Relaxed structures: P63/mmc WS2(0001) on P63mc BeO(10-10)

8 cells of WS2(0001) on 6 of BeO(10-10), with [1-100] along [1-210]; the film is strained by +3.4% and −2.0% in the plane and +0.3% along its normal. The learned potential PET-MAD placed the film on the substrate, for up to three pairs of terminations. DFT then relaxed up to 6 Å on each side of the interface, with the rest of the substrate held and the rest of the film rigid, and the same atoms of each slab alone.

The interface (84 Be, 84 O, 64 S and 32 W atoms), relaxed in r2SCAN+rVV10:
264
Lattice="5.3774 0 0 0 13.0987 0 0 0 53.76" pbc="T T F"
O 2.688 2.743 7.35
O 5.376 2.743 7.35
O 2.688 7.109 7.35
O 5.376 7.109 7.35
O 2.688 11.475 7.35
O 5.376 11.475 7.35
Be 2.687 4.226 7.572
Be 5.376 4.226 7.572
Be 2.687 8.592 7.572
Be 5.376 8.592 7.572
Be 2.687 12.959 7.572
Be 5.376 12.959 7.572
O 1.342 0.538 8.049
O 4.031 0.538 8.049
Be 1.344 2.197 7.984
Be 4.032 2.197 7.984
O 1.342 4.905 8.049
O 4.031 4.905 8.049
Be 1.344 6.563 7.984
Be 4.032 6.563 7.984
O 1.342 9.271 8.049
O 4.031 9.271 8.049
Be 1.344 10.929 7.984
Be 4.032 10.929 7.984
O 1.343 2.722 9.642
O 4.032 2.722 9.642
O 1.343 7.088 9.642
O 4.032 7.088 9.642
O 1.343 11.454 9.642
O 4.032 11.454 9.642
Be 1.344 4.351 9.673
Be 4.033 4.351 9.673
Be 1.344 8.717 9.673
Be 4.033 8.717 9.673
Be 1.344 13.084 9.673
Be 4.033 13.084 9.673
O 0 0.537 10.4
O 2.689 0.537 10.4
Be 0 2.193 10.394
Be 2.688 2.193 10.394
O 0 4.903 10.4
O 2.689 4.903 10.4
Be 0 6.559 10.394
Be 2.688 6.559 10.394
O 0 9.27 10.4
O 2.689 9.27 10.4
Be 0 10.925 10.394
Be 2.688 10.925 10.394
Be 0 0 11.955
Be 2.689 0 11.955
O 0 2.716 11.955
O 2.689 2.716 11.955
Be 0 4.366 11.955
Be 2.689 4.366 11.955
O 0 7.082 11.955
O 2.689 7.082 11.955
Be 0 8.732 11.955
Be 2.689 8.732 11.955
O 0 11.448 11.955
O 2.689 11.448 11.955
O 1.344 0.533 12.731
O 4.033 0.533 12.731
Be 1.344 2.183 12.731
Be 4.033 2.183 12.731
O 1.344 4.899 12.731
O 4.033 4.899 12.731
Be 1.344 6.549 12.731
Be 4.033 6.549 12.731
O 1.344 9.265 12.731
O 4.033 9.265 12.731
Be 1.344 10.915 12.731
Be 4.033 10.915 12.731
Be 1.344 0 14.283
Be 4.033 0 14.283
O 1.344 2.716 14.283
O 4.033 2.716 14.283
Be 1.344 4.366 14.283
Be 4.033 4.366 14.283
O 1.344 7.082 14.283
O 4.033 7.082 14.283
Be 1.344 8.732 14.283
Be 4.033 8.732 14.283
O 1.344 11.448 14.283
O 4.033 11.448 14.283
O 0 0.533 15.059
O 2.689 0.533 15.059
Be 0 2.183 15.059
Be 2.689 2.183 15.059
O 0 4.899 15.059
O 2.689 4.899 15.059
Be 0 6.549 15.059
Be 2.689 6.549 15.059
O 0 9.265 15.059
O 2.689 9.265 15.059
Be 0 10.915 15.059
Be 2.689 10.915 15.059
Be 0 0 16.612
Be 2.689 0 16.612
O 0 2.716 16.612
O 2.689 2.716 16.612
Be 0 4.366 16.612
Be 2.689 4.366 16.612
O 0 7.082 16.612
O 2.689 7.082 16.612
Be 0 8.732 16.612
Be 2.689 8.732 16.612
O 0 11.448 16.612
O 2.689 11.448 16.612
O 1.344 0.533 17.388
O 4.033 0.533 17.388
Be 1.344 2.183 17.388
Be 4.033 2.183 17.388
O 1.344 4.899 17.388
O 4.033 4.899 17.388
Be 1.344 6.549 17.388
Be 4.033 6.549 17.388
O 1.344 9.265 17.388
O 4.033 9.265 17.388
Be 1.344 10.915 17.388
Be 4.033 10.915 17.388
O 1.345 2.718 18.947
O 4.034 2.718 18.947
O 1.346 7.084 18.947
O 4.033 7.084 18.948
O 1.345 11.45 18.948
O 4.034 11.451 18.948
Be 1.345 0.011 18.952
Be 4.033 0.011 18.952
Be 1.345 4.377 18.952
Be 4.034 4.377 18.952
Be 1.345 8.743 18.952
Be 4.033 8.743 18.952
O 0 0.537 19.704
O 2.689 0.539 19.703
Be 0.001 2.168 19.679
Be 2.69 2.169 19.678
O 0.002 4.903 19.704
O 2.69 4.904 19.704
Be 0.001 6.534 19.678
Be 2.689 6.534 19.68
O 0 9.271 19.705
O 2.689 9.268 19.704
Be 0.001 10.901 19.679
Be 2.69 10.9 19.678
O 0.001 2.717 21.303
O 2.69 2.72 21.308
O 0.002 7.086 21.299
O 2.691 7.083 21.312
O 0.001 11.451 21.314
O 2.69 11.45 21.297
Be 0.002 0.012 21.363
Be 2.691 0.012 21.361
Be 0.003 4.377 21.363
Be 2.691 4.38 21.362
Be 0.002 8.746 21.362
Be 2.691 8.743 21.363
Be 1.346 2.049 21.797
Be 4.034 2.048 21.798
Be 1.342 6.414 21.799
Be 4.039 6.414 21.797
Be 1.349 10.78 21.797
Be 4.031 10.781 21.798
O 1.347 0.561 21.993
O 4.035 0.56 21.995
O 1.345 4.926 21.996
O 4.038 4.927 21.993
O 1.348 9.292 21.993
O 4.034 9.293 21.995
S 0.052 0.035 24.836
S 2.739 1.687 24.832
S 0.052 3.312 24.824
S 2.741 4.953 24.84
S 0.05 6.595 24.826
S 2.74 8.223 24.829
S 0.052 9.874 24.839
S 2.74 11.501 24.825
W 1.859 0.043 26.383
W 4.552 1.675 26.385
W 1.861 3.321 26.389
W 4.549 4.952 26.383
W 1.864 6.589 26.389
W 4.549 8.233 26.384
W 1.862 9.862 26.385
W 4.551 11.505 26.393
S 0.054 0.043 27.945
S 2.741 1.68 27.939
S 0.05 3.315 27.939
S 2.743 4.955 27.946
S 0.05 6.592 27.936
S 2.741 8.227 27.942
S 0.053 9.866 27.944
S 2.736 11.503 27.938
S 3.524 0.041 31.121
S 0.836 1.678 31.121
S 3.524 3.315 31.121
S 0.836 4.953 31.121
S 3.524 6.59 31.121
S 0.836 8.227 31.121
S 3.524 9.865 31.121
S 0.836 11.502 31.121
W 1.716 0.041 32.676
W 4.405 1.678 32.676
W 1.716 3.316 32.676
W 4.405 4.953 32.676
W 1.716 6.59 32.676
W 4.405 8.228 32.676
W 1.716 9.865 32.676
W 4.405 11.502 32.676
S 3.523 0.041 34.233
S 0.835 1.678 34.233
S 3.523 3.316 34.233
S 0.835 4.953 34.233
S 3.523 6.59 34.233
S 0.835 8.228 34.233
S 3.523 9.865 34.233
S 0.835 11.502 34.233
S 1.72 0.038 37.349
S 4.409 1.675 37.349
S 1.72 3.313 37.349
S 4.409 4.95 37.349
S 1.72 6.587 37.349
S 4.409 8.225 37.349
S 1.72 9.862 37.349
S 4.409 11.499 37.349
W 3.529 0.037 38.904
W 0.84 1.674 38.904
W 3.529 3.312 38.904
W 0.84 4.949 38.904
W 3.529 6.586 38.904
W 0.84 8.224 38.904
W 3.529 9.861 38.904
W 0.84 11.498 38.904
S 1.722 0.037 40.46
S 4.411 1.674 40.46
S 1.722 3.311 40.46
S 4.411 4.949 40.46
S 1.722 6.586 40.46
S 4.411 8.223 40.46
S 1.722 9.861 40.46
S 4.411 11.498 40.46
S 3.545 0.041 43.517
S 0.856 1.678 43.517
S 3.545 3.316 43.517
S 0.856 4.953 43.517
S 3.545 6.59 43.517
S 0.856 8.228 43.517
S 3.545 9.865 43.517
S 0.856 11.502 43.517
W 1.735 0.04 45.072
W 4.423 1.677 45.072
W 1.735 3.315 45.072
W 4.423 4.952 45.072
W 1.735 6.589 45.072
W 4.423 8.227 45.072
W 1.735 9.864 45.072
W 4.423 11.501 45.072
S 3.543 0.04 46.629
S 0.854 1.677 46.629
S 3.543 3.315 46.629
S 0.854 4.952 46.629
S 3.543 6.589 46.629
S 0.854 8.227 46.629
S 3.543 9.864 46.629
S 0.854 11.502 46.629

The strained slab of P63/mmc WS2(0001) alone (64 S and 32 W atoms), relaxed in r2SCAN+rVV10:
96
Lattice="5.3774 0 0 0 13.0987 0 0 0 35.84" pbc="T T F"
S 0.088 0.041 7.048
S 2.777 1.679 7.048
S 0.088 3.316 7.049
S 2.777 4.954 7.049
S 0.088 6.591 7.048
S 2.777 8.229 7.048
S 0.088 9.866 7.048
S 2.777 11.503 7.048
W 1.899 0.041 8.603
W 4.588 1.679 8.603
W 1.899 3.316 8.603
W 4.588 4.954 8.603
W 1.899 6.591 8.603
W 4.587 8.228 8.603
W 1.899 9.866 8.603
W 4.587 11.503 8.603
S 0.089 0.041 10.156
S 2.778 1.678 10.155
S 0.089 3.316 10.155
S 2.778 4.954 10.155
S 0.089 6.591 10.155
S 2.778 8.228 10.156
S 0.089 9.865 10.156
S 2.778 11.502 10.156
S 3.605 0.04 13.218
S 0.916 1.677 13.218
S 3.605 3.315 13.218
S 0.916 4.952 13.218
S 3.605 6.589 13.218
S 0.916 8.227 13.218
S 3.605 9.864 13.218
S 0.916 11.501 13.218
W 1.797 0.041 14.774
W 4.486 1.678 14.774
W 1.797 3.315 14.774
W 4.486 4.953 14.774
W 1.797 6.59 14.774
W 4.486 8.227 14.774
W 1.797 9.865 14.774
W 4.486 11.502 14.774
S 3.604 0.041 16.33
S 0.915 1.678 16.33
S 3.604 3.315 16.33
S 0.915 4.952 16.33
S 3.604 6.59 16.33
S 0.915 8.227 16.33
S 3.604 9.864 16.33
S 0.915 11.502 16.33
S 1.801 0.037 19.446
S 4.49 1.675 19.446
S 1.801 3.312 19.446
S 4.49 4.949 19.446
S 1.801 6.587 19.446
S 4.49 8.224 19.446
S 1.801 9.861 19.446
S 4.49 11.499 19.446
W 3.61 0.037 21.001
W 0.921 1.674 21.001
W 3.61 3.311 21.001
W 0.921 4.949 21.001
W 3.61 6.586 21.001
W 0.921 8.223 21.001
W 3.61 9.861 21.001
W 0.921 11.498 21.001
S 1.803 0.036 22.557
S 4.492 1.673 22.557
S 1.803 3.311 22.557
S 4.492 4.948 22.557
S 1.803 6.585 22.557
S 4.492 8.223 22.557
S 1.803 9.86 22.557
S 4.492 11.498 22.557
S 3.626 0.041 25.614
S 0.937 1.678 25.614
S 3.626 3.315 25.614
S 0.937 4.952 25.614
S 3.626 6.59 25.614
S 0.937 8.227 25.614
S 3.626 9.864 25.614
S 0.937 11.502 25.614
W 1.815 0.039 27.17
W 4.504 1.677 27.17
W 1.815 3.314 27.17
W 4.504 4.951 27.17
W 1.815 6.589 27.17
W 4.504 8.226 27.17
W 1.815 9.863 27.17
W 4.504 11.501 27.17
S 3.623 0.04 28.726
S 0.935 1.677 28.726
S 3.623 3.314 28.726
S 0.935 4.952 28.726
S 3.623 6.589 28.726
S 0.935 8.226 28.726
S 3.623 9.864 28.726
S 0.935 11.501 28.726
